Relaxed surfaces of CaCuAs2 (Pnma)

Miller indices refer to the conventional cell with roughly a = 20.2 Å, b = 4.0 Å, c = 4.1 Å. A slab's termination, or an adsorbate's site, needn't be the most stable one. Unless it was free, the lattice is the bulk crystal's, which may come from another functional.

A (100) slab (8 As, 4 Ca and 4 Cu atoms), relaxed in RPBE with the first 9 atoms held:
16
Lattice="3.9716 0 0 0 4.0832 0 0 0 33.358" pbc="T T F"
As 2.979 3.185 11.298
Cu 2.979 1.145 12.764
Cu 0.993 3.187 12.795
As 0.993 1.144 14.26
Ca 2.979 3.201 15.458
As 2.979 1.239 17.9
As 0.993 2.844 18.048
Ca 0.993 0.883 20.489
As 2.979 2.94 21.688
As 2.979 0.681 7.34
As 0.993 3.295 7.704
Ca 0.993 1.176 10.136
Cu 2.979 0.898 23.148
Cu 0.993 2.941 23.156
As 0.993 0.902 24.833
Ca 2.979 2.943 25.492

A (100) slab with OH added as an adsorbate (16 As, 8 Ca, 8 Cu, 1 H and 1 O atoms), relaxed in RPBE with the first 24 atoms held:
34
Lattice="3.9716 4.0832 0 -3.9716 4.0832 0 0 0 33.358" pbc="T T F"
As -0.993 4.764 6.09
As 2.979 4.764 6.09
As -2.979 3.295 6.454
As 0.993 3.295 6.454
Ca 0.993 1.176 8.886
Ca 0.993 5.259 8.886
As -0.993 3.185 10.048
As 2.979 3.185 10.048
Cu -0.993 1.145 11.514
Cu -2.979 3.187 11.545
Cu 0.993 3.187 11.545
Cu -0.993 5.228 11.514
As 0.993 1.144 13.01
As 0.993 5.227 13.01
Ca -0.993 3.201 14.208
Ca 2.979 3.201 14.208
As -0.993 1.239 16.65
As -0.993 5.322 16.65
As 0.993 2.844 16.798
As 0.993 6.927 16.798
Ca -2.979 4.966 19.239
Ca 0.993 4.966 19.239
As -0.993 2.94 20.438
As -0.993 7.023 20.438
Cu -0.994 4.982 21.918
Cu 2.98 4.982 21.918
Cu 0.993 7.034 21.912
Cu 0.993 2.944 21.953
As -2.979 4.874 23.476
As 0.993 5.111 23.466
Ca -0.771 2.959 24.568
Ca 2.756 2.959 24.568
O 0.993 2.994 26.077
H 0.993 2.368 26.817

A (100) slab with OH added as an adsorbate (16 As, 8 Ca, 8 Cu, 1 H and 1 O atoms), relaxed in RPBE with the first 24 atoms held:
34
Lattice="3.9716 4.0832 0 -3.9716 4.0832 0 0 0 33.358" pbc="T T F"
As -0.993 4.764 6.09
As 2.979 4.764 6.09
As -2.979 3.295 6.454
As 0.993 3.295 6.454
Ca 0.993 1.176 8.886
Ca 0.993 5.259 8.886
As -0.993 3.185 10.048
As 2.979 3.185 10.048
Cu -0.993 1.145 11.514
Cu -2.979 3.187 11.545
Cu 0.993 3.187 11.545
Cu -0.993 5.228 11.514
As 0.993 1.144 13.01
As 0.993 5.227 13.01
Ca -0.993 3.201 14.208
Ca 2.979 3.201 14.208
As -0.993 1.239 16.65
As -0.993 5.322 16.65
As 0.993 2.844 16.798
As 0.993 6.927 16.798
Ca -2.979 4.966 19.239
Ca 0.993 4.966 19.239
As -0.993 2.94 20.438
As -0.993 7.023 20.438
Cu 0.998 2.944 21.937
Cu -0.993 4.985 21.911
Cu 2.979 4.979 21.914
Cu 0.988 7.027 21.937
As -2.976 4.989 23.469
As 0.99 4.989 23.469
Ca -0.993 2.941 24.387
Ca -0.993 7.033 24.644
O -0.993 7.105 26.675
H -0.993 7.118 27.638

A (100) slab with O2H added as an adsorbate (16 As, 8 Ca, 8 Cu, 1 H and 2 O atoms), relaxed in RPBE with the first 24 atoms held:
35
Lattice="3.9716 4.0832 0 -3.9716 4.0832 0 0 0 33.358" pbc="T T F"
As -0.993 4.764 6.09
As 2.979 4.764 6.09
As -2.979 3.295 6.454
As 0.993 3.295 6.454
Ca 0.993 1.176 8.886
Ca 0.993 5.259 8.886
As -0.993 3.185 10.048
As 2.979 3.185 10.048
Cu -0.993 1.145 11.514
Cu -2.979 3.187 11.545
Cu 0.993 3.187 11.545
Cu -0.993 5.228 11.514
As 0.993 1.144 13.01
As 0.993 5.227 13.01
Ca -0.993 3.201 14.208
Ca 2.979 3.201 14.208
As -0.993 1.239 16.65
As -0.993 5.322 16.65
As 0.993 2.844 16.798
As 0.993 6.927 16.798
Ca -2.979 4.966 19.239
Ca 0.993 4.966 19.239
As -0.993 2.94 20.438
As -0.993 7.023 20.438
Cu -0.993 4.981 21.919
Cu 2.978 4.981 21.917
Cu 0.993 7.021 21.92
Cu 0.99 2.939 21.954
As -2.982 4.89 23.465
As 1 5.082 23.469
Ca 2.79 2.939 24.532
Ca -0.819 2.961 24.59
O 0.939 2.599 25.997
O 0.352 3.813 26.748
H 0.153 3.379 27.597

A (100) slab with O2H added as an adsorbate (16 As, 8 Ca, 8 Cu, 1 H and 2 O atoms), relaxed in RPBE with the first 24 atoms held:
35
Lattice="3.9716 4.0832 0 -3.9716 4.0832 0 0 0 33.358" pbc="T T F"
As -0.993 4.764 6.09
As 2.979 4.764 6.09
As -2.979 3.295 6.454
As 0.993 3.295 6.454
Ca 0.993 1.176 8.886
Ca 0.993 5.259 8.886
As -0.993 3.185 10.048
As 2.979 3.185 10.048
Cu -0.993 1.145 11.514
Cu -2.979 3.187 11.545
Cu 0.993 3.187 11.545
Cu -0.993 5.228 11.514
As 0.993 1.144 13.01
As 0.993 5.227 13.01
Ca -0.993 3.201 14.208
Ca 2.979 3.201 14.208
As -0.993 1.239 16.65
As -0.993 5.322 16.65
As 0.993 2.844 16.798
As 0.993 6.927 16.798
Ca -2.979 4.966 19.239
Ca 0.993 4.966 19.239
As -0.993 2.94 20.438
As -0.993 7.023 20.438
Cu 0.995 2.942 21.939
Cu -0.993 4.983 21.937
Cu 2.981 4.982 21.889
Cu 0.991 7.026 21.938
As -3.044 4.985 23.47
As 1.06 4.986 23.465
Ca -0.991 3.06 24.48
Ca -0.992 6.904 24.574
O -0.968 5.761 26.462
O -0.918 4.281 26.566
H -1.239 4.153 27.473

A (100) slab (16 As, 8 Ca and 8 Cu atoms), relaxed in RPBE with the first 24 atoms held:
32
Lattice="3.9716 4.0832 0 -3.9716 4.0832 0 0 0 33.358" pbc="T T F"
As -0.993 4.764 6.09
As 2.979 4.764 6.09
As -2.979 3.295 6.454
As 0.993 3.295 6.454
Ca 0.993 1.176 8.886
Ca 0.993 5.259 8.886
As -0.993 3.185 10.048
As 2.979 3.185 10.048
Cu -0.993 1.145 11.514
Cu -2.979 3.187 11.545
Cu 0.993 3.187 11.545
Cu -0.993 5.228 11.514
As 0.993 1.144 13.01
As 0.993 5.227 13.01
Ca -0.993 3.201 14.208
Ca 2.979 3.201 14.208
As -0.993 1.239 16.65
As -0.993 5.322 16.65
As 0.993 2.844 16.798
As 0.993 6.927 16.798
Ca -2.979 4.966 19.239
Ca 0.993 4.966 19.239
As -0.993 2.94 20.438
As -0.993 7.023 20.438
Cu 0.993 2.94 21.905
Cu -0.993 4.981 21.898
Cu 2.979 4.981 21.898
Cu 0.993 7.024 21.906
As -2.979 4.985 23.593
As 0.993 4.985 23.593
Ca -0.993 2.944 24.244
Ca -0.993 7.027 24.243
